Relaxed point defects in HgZn2S2Se (Cmc21)

Each is one defect in a periodic cell, named by the atoms that it adds and removes. Nearby atoms may have rearranged, and its site needn't be the most stable one. Unless it was free, the lattice is the bulk crystal's, which may come from another functional.

Hg in place of one Se atom (Hg9S16Se7Zn16, charge -3, atomic moments summing to 0.6 μB), loosely relaxed in r2SCAN+rVV10:
48
Lattice="5.9887 -3.4285 6.4746 5.9887 -3.4285 -6.4746 5.9887 10.2856 0" pbc="T T T"
S 8.358 1.181 -4.174
S 9.798 4.519 -4.075
Hg 5.939 -1.952 -3.358
Hg 12.06 5.746 -3.413
Zn 9.958 2.44 -3.156
Zn 7.991 5.693 -3.203
Zn 3.521 -0.989 -3.072
Zn 8.335 -0.867 -3.138
Hg 5.959 0.769 -2.882
S 9.651 -4.491 -0.955
S 8.167 5.791 -0.856
S 8.296 -0.979 -0.796
S 14.105 2.334 -0.785
S 9.878 2.385 -0.824
S 3.659 -1.026 -0.735
Se 12.008 -1.361 -0.612
Se 6.032 2.14 -0.586
Se 11.937 5.446 -0.581
Hg 6.009 -2.211 -0.257
Hg 5.97 4.733 -0.056
Zn 9.889 -2.44 0.027
Zn 14.184 -2.332 0.008
Zn 3.871 1.143 0.056
Zn 8.147 1.146 0.087
Zn 15.909 1.14 0.087
Zn 9.851 4.517 0.119
Zn 14.055 4.504 0.078
Zn 7.967 7.902 0.089
Hg 11.977 1.207 0.199
Hg 12.077 -5.135 0.427
S 9.599 -2.384 2.295
S 3.795 1.069 2.383
S 8.216 1.166 2.388
S 14.024 4.427 2.412
S 9.817 4.453 2.431
S 8.185 7.778 2.389
Se 5.947 -2.012 2.484
Se 6.02 4.745 2.624
Se 11.979 0.99 2.781
Zn 8.059 -0.984 3.197
Hg 5.984 2.13 3.206
Zn 3.805 -1.099 3.251
Zn 10.036 2.317 3.28
Hg 11.925 5.723 3.305
Zn 8.11 5.698 3.372
S 8.376 -0.93 5.453
S 9.848 2.465 5.601
Se 11.96 5.678 5.918

Zn in place of one S atom (Hg8S15Se8Zn17, charge +4), loosely relaxed in r2SCAN+rVV10:
48
Lattice="5.9887 -3.4285 6.4746 5.9887 -3.4285 -6.4746 5.9887 10.2856 0" pbc="T T T"
S 8.067 1.076 -4.126
S 9.71 4.566 -4.076
Se 5.86 -2.164 -3.771
Se 11.86 1.234 -3.826
Zn 7.946 -1.125 -3.716
Zn 9.714 2.451 -3.304
Hg 11.943 5.516 -3.324
Hg 5.895 1.96 -3.226
Zn 3.745 -1.133 -3.129
Zn 8.073 5.8 -2.979
Zn 11.284 0.805 -1.523
S 9.717 2.319 -0.909
S 14.232 2.43 -0.919
S 9.777 -4.514 -0.831
S 3.719 -1.069 -0.83
Se 12.013 5.421 -0.67
S 8.171 5.741 -0.684
Se 11.908 -1.274 -0.612
Se 5.882 2.019 -0.578
Se 5.997 8.954 -0.62
Hg 5.967 4.631 -0.235
Hg 11.946 -5.663 0.016
Zn 14.106 -2.341 0.017
Hg 5.514 -2.491 0.1
Zn 3.751 1.028 0.097
Zn 15.911 1.129 0.088
Zn 9.944 4.469 0.109
Zn 8.041 7.916 0.119
Zn 14.121 4.533 0.165
Zn 10.173 -2.638 0.283
Zn 8.002 1.513 0.3
Hg 12.664 1.635 0.681
S 3.721 0.969 2.427
S 9.773 4.464 2.406
S 8.108 7.875 2.421
S 9.708 -2.422 2.458
S 8.181 1.039 2.483
S 14.043 4.437 2.458
Se 5.948 -2.099 2.62
Se 11.883 1.22 2.939
Hg 5.92 1.863 3.11
Hg 11.902 5.608 3.234
Zn 8.007 5.722 3.189
Zn 3.813 -1.17 3.331
Zn 8.027 -1.118 3.342
Zn 9.79 2.431 3.411
S 8.086 -1.052 5.658
S 9.799 2.407 5.719

Zn in place of one S atom (Hg8S15Se8Zn17, charge -2), relaxed in r2SCAN+rVV10:
48
Lattice="5.9887 -3.4285 6.4746 5.9887 -3.4285 -6.4746 5.9887 10.2856 0" pbc="T T T"
Se 5.854 -2.095 -4.229
S 8.179 1.067 -4.092
S 9.784 4.467 -4.017
Zn 8 -1.168 -3.414
Zn 3.855 -1.152 -3.173
Zn 8.072 5.778 -3.152
Hg 6.047 2.171 -3.147
Zn 9.872 2.313 -3.121
Hg 11.905 5.777 -3.128
Zn 8.102 -1.732 -1.194
S 3.753 -1.18 -0.894
S 9.41 -3.924 -0.809
S 9.806 2.243 -0.798
S 14.247 2.497 -0.827
S 8.109 5.741 -0.819
S 2.293 2.396 -0.709
Se 12.148 -1.283 -0.626
Se 6.256 1.847 -0.564
Se 5.969 8.882 -0.575
Se 11.818 5.651 -0.532
Hg 11.706 -5.485 -0.381
Zn 4.005 0.968 -0.13
Hg 12.088 1.34 -0.117
Hg 6.033 4.421 -0.046
Zn 9.843 4.412 0.019
Zn 13.967 4.694 0.006
Zn 14.236 -2.323 0.083
Zn 15.867 1.075 0.133
Zn 8.076 7.903 0.1
Zn 8.539 0.384 0.189
Zn 9.963 -1.687 0.389
Hg 6.223 -1.599 0.497
S 3.857 1.034 2.192
S 9.747 4.45 2.389
S 14.089 4.482 2.354
S 8.082 7.954 2.447
S 8.148 1.038 2.477
S 9.816 -2.361 2.593
Se 11.971 1.308 2.585
Se 5.996 4.734 2.627
Hg 5.899 2.102 3.195
Hg 11.923 5.484 3.242
Se 5.864 -2.102 3.303
Zn 9.858 2.322 3.335
Zn 8.092 5.804 3.318
Zn 3.684 -0.922 3.378
Zn 8.128 -1.037 3.486
S 9.943 2.372 5.658

Zn in place of one S atom (Hg8S15Se8Zn17, charge +1, atomic moments summing to 0.6 μB), relaxed in r2SCAN+rVV10:
48
Lattice="5.9887 -3.4285 6.4746 5.9887 -3.4285 -6.4746 5.9887 10.2856 0" pbc="T T T"
S 8.143 1.102 -4.082
S 9.797 4.484 -4.04
Se 5.977 -2.127 -3.757
Se 11.974 1.324 -3.844
Zn 8.121 -1.092 -3.555
Hg 5.951 2.199 -3.276
Zn 9.871 2.352 -3.161
Hg 11.968 5.509 -3.16
Zn 3.825 -1.081 -3.124
Zn 8.106 5.769 -3.119
Zn 8.224 -1.071 -0.929
S 9.782 -4.513 -0.795
S 3.719 -1.078 -0.824
S 9.825 2.366 -0.829
S 14.153 2.376 -0.818
S 8.149 5.782 -0.799
Se 12.027 -1.276 -0.606
Se 5.966 2.058 -0.623
Se 5.961 8.948 -0.595
Se 11.957 5.554 -0.543
Hg 6.039 -2.017 -0.058
Hg 11.994 -5.652 0.049
Zn 3.842 1.03 0.047
Hg 12.009 1.327 0.03
Hg 5.989 4.689 -0.022
Zn 14.133 -2.337 0.051
Zn 15.843 1.094 0.113
Zn 9.868 4.522 0.104
Zn 14.042 4.495 0.121
Zn 8.052 7.913 0.12
Zn 10.151 -2.504 0.181
Zn 8.087 1.39 0.228
S 9.782 -2.372 2.428
S 3.869 0.999 2.385
S 9.783 4.465 2.426
S 14.138 4.467 2.438
S 8.145 7.909 2.44
S 8.15 1.033 2.462
Se 5.957 -2.144 2.652
Se 11.975 1.334 2.657
Hg 5.965 2.198 3.218
Hg 11.957 5.572 3.224
Zn 3.872 -1.124 3.348
Zn 8.027 -1.126 3.341
Zn 9.862 2.349 3.338
Zn 8.099 5.771 3.333
S 8.143 -1.054 5.667
S 9.831 2.388 5.657

Zn in place of one S atom (Hg8S15Se8Zn17, charge -1, atomic moments summing to 0.6 μB), relaxed in r2SCAN+rVV10:
48
Lattice="5.9887 -3.4285 6.4746 5.9887 -3.4285 -6.4746 5.9887 10.2856 0" pbc="T T T"
Se 5.912 -2.083 -4.087
S 8.153 1.111 -4.079
S 9.783 4.462 -4.025
Zn 8.073 -1.089 -3.465
Zn 3.856 -1.103 -3.155
Hg 5.995 2.214 -3.131
Zn 9.881 2.321 -3.114
Hg 11.916 5.682 -3.135
Zn 8.08 5.779 -3.15
Zn 8.105 -1.778 -1.133
S 3.73 -1.132 -0.871
S 9.403 -3.957 -0.801
S 9.784 2.229 -0.803
S 14.237 2.494 -0.83
S 8.111 5.752 -0.822
Se 12.165 -1.241 -0.645
Se 6.213 1.868 -0.554
Se 5.96 8.906 -0.563
Se 11.801 5.598 -0.536
Hg 11.825 -5.51 -0.308
Zn 3.976 0.992 -0.067
Hg 12.071 1.39 -0.094
Zn 9.811 4.394 0.035
Hg 6.027 4.482 -0.048
Zn 13.949 4.665 0.037
Zn 14.228 -2.314 0.092
Zn 8.383 0.438 0.057
Zn 15.854 1.082 0.124
Zn 8.07 7.906 0.101
Zn 10.045 -1.797 0.314
Hg 6.158 -1.745 0.456
S 3.869 1.051 2.271
S 8.175 0.998 2.394
S 9.751 4.443 2.396
S 14.117 4.49 2.377
S 8.102 7.946 2.445
S 9.805 -2.329 2.531
Se 11.975 1.321 2.589
Se 5.995 4.739 2.619
Hg 5.988 2.124 3.166
Hg 11.927 5.468 3.249
Se 5.876 -2.112 3.265
Zn 9.852 2.312 3.316
Zn 8.097 5.796 3.317
Zn 3.713 -0.958 3.391
Zn 8.105 -1.04 3.457
S 9.921 2.379 5.646
S 8.284 -1.013 5.746

Zn in place of one Se atom (Hg8S16Se7Zn17, charge +2), loosely relaxed in r2SCAN+rVV10:
48
Lattice="5.9887 -3.4285 6.4746 5.9887 -3.4285 -6.4746 5.9887 10.2856 0" pbc="T T T"
Hg 5.986 -2.383 -5.527
Zn 5.988 -0.186 -4.373
S 8.039 1.026 -4.107
S 9.714 4.475 -4.101
Se 11.927 1.292 -3.794
Hg 11.969 5.134 -3.284
Zn 3.398 -0.925 -3.068
Zn 8.596 -0.95 -3.071
Zn 9.825 2.369 -3.135
Zn 8.083 5.828 -3.119
Hg 5.95 2.642 -2.921
S 3.819 -1.084 -0.864
S 8.171 -1.071 -0.857
S 14.137 2.393 -0.854
S 9.915 -4.604 -0.788
S 9.818 2.377 -0.83
S 8.132 5.787 -0.819
Se 11.956 5.518 -0.704
Se 11.978 -1.414 -0.618
Se 6.006 2.049 -0.458
Se 5.981 9.077 -0.477
Hg 12.014 1.173 -0.219
Zn 14.156 -2.429 -0.055
Hg 5.991 -2.224 -0.125
Zn 9.833 -2.466 -0.03
Zn 3.817 1.069 0.038
Zn 15.835 1.097 0.03
Zn 14.097 4.549 0.024
Zn 8.069 7.924 0.045
Zn 8.179 1.055 0.088
Zn 9.859 4.518 0.091
Hg 5.996 4.714 0.054
S 9.955 -2.385 2.376
S 3.869 0.96 2.376
S 8.234 1.031 2.406
S 9.824 4.504 2.412
S 14.029 4.495 2.376
S 8.222 7.906 2.374
Se 6.046 -2.064 2.517
Se 11.985 1.485 2.467
Hg 6.062 2.092 3.201
Zn 9.877 2.384 3.326
Hg 11.867 5.74 3.331
Zn 8.102 5.759 3.297
Zn 3.928 -1.142 3.408
Zn 8.078 -1.047 3.392
S 9.846 2.373 5.644
S 8.079 -1.154 5.662

Zn in place of one Se atom (Hg8S16Se7Zn17, charge +4), loosely relaxed in r2SCAN+rVV10:
48
Lattice="5.9887 -3.4285 6.4746 5.9887 -3.4285 -6.4746 5.9887 10.2856 0" pbc="T T T"
S 8.121 0.966 -4.134
S 9.726 4.44 -4.07
Se 11.923 1.286 -3.648
Hg 11.969 4.998 -3.206
Zn 9.734 2.347 -3.125
Zn 8.098 5.786 -3.116
Zn 8.502 -0.962 -3.015
Zn 3.472 -0.945 -3.021
Hg 5.973 3.115 -2.348
S 9.8 -4.617 -0.782
S 3.836 -1.137 -0.82
S 8.118 -1.103 -0.816
S 9.769 2.31 -0.811
S 14.16 2.313 -0.82
S 8.145 5.716 -0.817
Se 11.962 5.462 -0.655
Se 11.982 -1.472 -0.578
Se 5.995 8.84 -0.546
Hg 11.986 -5.753 -0.429
Hg 11.979 1.159 -0.386
Se 5.98 2.003 -0.206
Hg 5.974 -2.295 -0.06
Zn 9.751 -2.479 -0.003
Zn 14.242 -2.451 -0.04
Zn 3.797 0.95 0.126
Zn 15.819 1.02 0.087
Zn 14.043 4.424 0.09
Zn 9.861 4.453 0.084
Zn 8.138 7.844 0.07
Zn 8.189 0.983 0.169
Hg 6.038 4.897 0.28
Zn 11.991 -1.804 1.862
S 9.865 -2.423 2.371
Se 11.99 1.429 2.407
S 14.141 4.446 2.404
S 9.812 4.46 2.394
S 8.21 7.845 2.389
S 3.793 0.927 2.46
S 8.216 1.022 2.492
Se 6.032 -2.161 2.59
Hg 6.007 2.086 3.004
Hg 11.933 5.54 3.238
Zn 8.113 -1.113 3.304
Zn 9.896 2.38 3.327
Zn 8.162 5.727 3.333
Zn 3.905 -1.202 3.374
S 8.173 -1.163 5.642
S 9.897 2.32 5.643

Zn in place of one Se atom (Hg8S16Se7Zn17, charge -2), loosely relaxed in r2SCAN+rVV10:
48
Lattice="5.9887 -3.4285 6.4746 5.9887 -3.4285 -6.4746 5.9887 10.2856 0" pbc="T T T"
Hg 6.852 -2.481 -5.501
S 8.439 1.269 -4.199
S 9.719 4.55 -4.109
Zn 5.979 -1.372 -3.356
Zn 8.416 -0.866 -3.365
Hg 10.945 6.651 -3.362
Zn 7.844 5.68 -3.233
Zn 3.47 -1.175 -3.106
Zn 10.073 2.485 -3.147
Hg 5.988 1.118 -2.99
S 8.185 -1.071 -0.973
Se 11.982 5.557 -0.855
S 8.189 5.852 -0.884
S 9.981 -4.619 -0.764
S 3.731 -1.012 -0.766
S 9.898 2.389 -0.832
S 14.118 2.409 -0.84
Se 11.971 -1.345 -0.596
Se 6.082 2.222 -0.59
Se 6.009 9.061 -0.58
Zn 9.812 -2.47 -0.034
Zn 14.172 -2.296 -0.018
Hg 5.964 -2.24 -0.028
Zn 8.16 1.065 -0.004
Zn 3.983 1.162 0.044
Zn 15.874 1.175 0.044
Zn 9.934 4.575 0.018
Zn 14.089 4.613 -0.011
Hg 5.989 4.852 -0.044
Hg 12.045 1.238 0.128
Zn 8.063 7.932 0.197
S 9.546 -2.505 2.277
S 8.239 1.057 2.339
S 13.816 4.424 2.337
S 9.788 4.51 2.35
S 3.977 1.042 2.403
S 7.999 8.024 2.481
Se 5.921 -1.984 2.592
Se 6.09 4.76 2.608
Se 11.892 0.947 2.721
Hg 6.123 2.157 3.247
Zn 9.993 2.352 3.203
Zn 8.095 -1.062 3.293
Hg 11.82 5.776 3.287
Zn 8.132 5.898 3.291
Zn 3.748 -1.106 3.418
S 9.839 2.486 5.543
S 8.278 -0.988 5.579

Zn in place of one Se atom (Hg8S16Se7Zn17, charge -4), loosely relaxed in r2SCAN+rVV10:
48
Lattice="5.9887 -3.4285 6.4746 5.9887 -3.4285 -6.4746 5.9887 10.2856 0" pbc="T T T"
S 8.394 1.203 -4.156
S 9.865 4.61 -4.042
Zn 5.962 -1.809 -3.615
Zn 8.183 -0.985 -3.276
Hg 12.092 6.1 -3.317
Zn 3.715 -1.182 -3.217
Zn 9.963 2.501 -3.18
Zn 8.007 5.722 -3.215
Hg 5.947 0.624 -2.853
S 9.62 -4.431 -0.972
S 8.152 5.831 -0.851
S 3.705 -1.036 -0.771
S 8.255 -0.971 -0.833
S 9.883 2.413 -0.831
S 14.106 2.393 -0.781
Se 11.994 -1.342 -0.615
Se 6.041 2.163 -0.64
Se 11.909 5.532 -0.542
Hg 6.018 -2.125 -0.16
Zn 14.189 -2.289 0.046
Zn 3.892 1.142 0.031
Hg 5.959 4.754 -0.041
Zn 9.842 -2.387 0.057
Zn 8.146 1.149 0.064
Zn 15.915 1.207 0.121
Zn 9.83 4.545 0.111
Zn 14.033 4.569 0.083
Zn 7.991 7.957 0.104
Hg 11.982 1.223 0.196
Hg 12.022 -5.116 0.4
S 9.566 -2.403 2.312
S 3.861 1.104 2.363
S 8.254 1.175 2.372
S 9.793 4.485 2.426
S 13.94 4.452 2.411
S 8.119 7.843 2.404
Se 5.934 -1.953 2.561
Se 6.032 4.781 2.632
Se 11.986 1.028 2.784
Zn 3.759 -1.052 3.228
Zn 8.102 -0.963 3.221
Hg 6.018 2.147 3.189
Zn 10.043 2.359 3.284
Hg 11.911 5.768 3.295
Zn 8.111 5.762 3.367
S 8.372 -0.897 5.482
S 9.843 2.523 5.61
Se 11.972 5.718 5.915

Zn in place of one Se atom (Hg8S16Se7Zn17, charge +3, atomic moments summing to 0.6 μB), relaxed in r2SCAN+rVV10:
48
Lattice="5.9887 -3.4285 6.4746 5.9887 -3.4285 -6.4746 5.9887 10.2856 0" pbc="T T T"
S 8.06 1.013 -4.116
S 9.725 4.46 -4.057
Se 11.923 1.255 -3.721
Hg 11.975 5.023 -3.193
Zn 8.578 -0.927 -3.067
Zn 9.807 2.361 -3.107
Zn 8.082 5.779 -3.069
Zn 3.392 -0.916 -3.034
Hg 5.922 2.57 -2.889
S 8.084 -1.025 -0.87
S 9.753 -4.557 -0.787
S 3.805 -1.098 -0.833
S 14.131 2.338 -0.807
S 9.818 2.354 -0.803
S 8.135 5.785 -0.778
Se 11.948 5.509 -0.65
Se 11.976 -1.482 -0.582
Se 6.006 9.101 -0.467
Se 6.008 2.061 -0.423
Hg 5.949 -2.243 -0.088
Hg 11.993 1.144 -0.147
Zn 9.68 -2.396 -0.035
Zn 14.31 -2.34 -0.042
Zn 3.87 1.015 0.084
Zn 8.169 1.07 0.129
Zn 15.879 1.137 0.089
Zn 9.849 4.505 0.112
Zn 14.028 4.459 0.097
Hg 6.035 4.7 0.131
Zn 8.072 7.916 0.096
Hg 12.005 -5.519 0.295
Zn 11.982 -3.159 1.439
S 9.914 -2.411 2.371
S 3.832 0.939 2.416
S 8.24 1.038 2.446
S 14.07 4.448 2.424
S 9.821 4.476 2.431
S 8.214 7.85 2.42
Se 11.998 1.41 2.511
Se 6.037 -2.123 2.568
Hg 6.041 2.064 3.137
Zn 8.062 -1.061 3.344
Zn 9.916 2.369 3.345
Hg 11.898 5.626 3.335
Zn 3.922 -1.177 3.388
Zn 8.115 5.707 3.352
S 8.241 -1.073 5.64
S 9.947 2.435 5.654

Zn in place of one Se atom (Hg8S16Se7Zn17, charge -1, atomic moments summing to 0.6 μB), relaxed in r2SCAN+rVV10:
48
Lattice="5.9887 -3.4285 6.4746 5.9887 -3.4285 -6.4746 5.9887 10.2856 0" pbc="T T T"
S 8.335 1.187 -4.092
S 9.808 4.549 -4.069
Zn 5.988 -1.159 -3.907
Hg 6.077 2.054 -3.209
Zn 7.996 5.721 -3.203
Hg 11.031 6.79 -3.233
Zn 8.27 -0.936 -3.124
Zn 10.022 2.464 -3.147
Zn 3.529 -1.306 -2.978
S 9.839 -4.566 -0.857
S 8.178 5.811 -0.855
S 8.23 -1.084 -0.79
S 9.87 2.381 -0.82
S 14.171 2.376 -0.846
Se 11.981 5.496 -0.831
S 3.81 -1.074 -0.707
Se 12.022 -1.374 -0.58
Se 6.065 2.08 -0.57
Se 6.025 8.981 -0.609
Hg 12.048 1.235 -0.057
Zn 9.909 -2.468 0.039
Zn 14.181 -2.36 0.045
Hg 6.042 -2.319 -0.008
Zn 14.053 4.549 0.014
Hg 6.035 4.703 -0.012
Zn 3.916 1.091 0.104
Zn 8.191 1.06 0.082
Zn 15.895 1.133 0.101
Zn 9.934 4.554 0.052
Zn 8.094 7.904 0.206
Hg 12.155 -5.627 0.309
S 9.921 -2.644 2.412
S 8.242 1.001 2.407
S 3.841 1.066 2.433
S 9.739 4.477 2.376
S 13.848 4.456 2.357
S 7.975 8.009 2.475
Se 6.016 -2.018 2.626
Se 11.918 1.21 2.615
Se 6.042 4.695 2.64
Hg 6.056 2.08 3.233
Zn 8.232 -1.166 3.289
Zn 3.76 -1.118 3.306
Zn 9.888 2.366 3.322
Hg 11.771 5.728 3.257
Zn 8.091 5.883 3.281
S 8.336 -1.021 5.564
S 9.867 2.418 5.645

Zn in place of one Se atom (Hg8S16Se7Zn17, charge -3, atomic moments summing to 0.6 μB), loosely relaxed in r2SCAN+rVV10:
48
Lattice="5.9887 -3.4285 6.4746 5.9887 -3.4285 -6.4746 5.9887 10.2856 0" pbc="T T T"
S 8.356 1.216 -4.155
S 9.84 4.581 -4.055
Zn 5.952 -1.818 -3.635
Hg 11.999 6.076 -3.334
Zn 8.249 -0.895 -3.193
Zn 9.968 2.482 -3.175
Zn 8.004 5.722 -3.2
Zn 3.644 -1.021 -3.114
Hg 5.943 0.614 -2.874
S 9.682 -4.467 -0.961
S 8.234 -0.991 -0.818
S 9.875 2.391 -0.832
S 14.114 2.376 -0.793
S 8.167 5.826 -0.838
S 3.723 -1.042 -0.749
Se 6.031 2.155 -0.669
Se 11.997 -1.33 -0.615
Se 11.938 5.493 -0.555
Hg 6.016 -2.193 -0.13
Hg 5.964 4.748 -0.079
Zn 9.862 -2.407 0.02
Zn 14.185 -2.295 0.035
Zn 3.898 1.154 0.032
Zn 8.123 1.152 0.064
Zn 15.921 1.188 0.104
Zn 9.848 4.524 0.113
Zn 14.071 4.548 0.074
Zn 7.982 7.95 0.115
Hg 11.992 1.246 0.193
Hg 12.092 -5.109 0.39
S 9.579 -2.352 2.287
S 3.811 1.105 2.364
S 8.199 1.206 2.376
S 9.821 4.508 2.433
S 14.043 4.461 2.414
S 8.083 7.868 2.42
Se 5.932 -1.985 2.564
Se 6.029 4.767 2.603
Se 11.979 1.042 2.77
Zn 3.759 -1.062 3.233
Zn 8.073 -0.942 3.21
Hg 5.973 2.174 3.215
Zn 10.032 2.364 3.272
Hg 11.951 5.725 3.301
Zn 8.108 5.767 3.356
S 8.37 -0.903 5.471
S 9.842 2.506 5.602
Se 11.976 5.718 5.905
